Relaxed crystal structures

Ba4Cu3MnO12 (Im-3m), relaxed in r2SCAN:
{"group": "Im-3m", "cell": {"a": 7.904}, "sites": [["Ba", "8c", 0.25, 0.25, 0.25], ["Cu", "6b", 0, 0.5, 0.5], ["Mn", "2a", 0, 0, 0], ["O", "12d", 0.25, 0, 0.5], ["O", "12e", 0.2435, 0, 0]]}

LaCu4Mn3O12 (Im-3), relaxed in r2SCAN:
{"group": "Im-3", "cell": {"a": 7.35}, "sites": [["La", "2a", 0, 0, 0], ["Mn", "6b", 0, 0.5, 0.5], ["Cu", "8c", 0.25, 0.25, 0.25], ["O", "24g", 0, 0.1777, 0.3112]]}

Cu4Mn3ThO12 (Im-3), relaxed in r2SCAN:
{"group": "Im-3", "cell": {"a": 7.365}, "sites": [["Th", "2a", 0, 0, 0], ["Mn", "6b", 0, 0.5, 0.5], ["Cu", "8c", 0.25, 0.25, 0.25], ["O", "24g", 0, 0.173, 0.3069]]}

CaCu4Mn3O12 (Im-3), relaxed in r2SCAN:
{"group": "Im-3", "cell": {"a": 7.283}, "sites": [["Ca", "2a", 0, 0, 0], ["Mn", "6b", 0, 0.5, 0.5], ["Cu", "8c", 0.25, 0.25, 0.25], ["O", "24g", 0, 0.1789, 0.3116]]}

Cu3Co4MnO12 (Im-3), relaxed in r2SCAN:
{"group": "Im-3", "cell": {"a": 7.032}, "sites": [["Cu", "6b", 0, 0.5, 0.5], ["Mn", "2a", 0, 0, 0], ["Co", "8c", 0.25, 0.25, 0.25], ["O", "24g", 0, 0.174, 0.3043]]}

Li3CuMn4O12 (Imm2), relaxed in r2SCAN:
{"group": "Imm2", "cell": {"a": 7.078, "b": 7.209, "c": 7.137}, "sites": [["Li", "2a", 0, 0, 0], ["Li", "2a", 0, 0, 0.445], ["Li", "2b", 0, 0.5, 0.5], ["Cu", "2b", 0, 0.5, 0.8926], ["Mn", "8e", 0.245, 0.2623, 0.2446], ["O", "4c", 0.296, 0, 0.8171], ["O", "4c", 0.3071, 0, 0.2051], ["O", "4d", 0, 0.1983, 0.2063], ["O", "4d", 0, 0.2327, 0.8395], ["O", "8e", 0.1955, 0.1853, 0.5142]]}
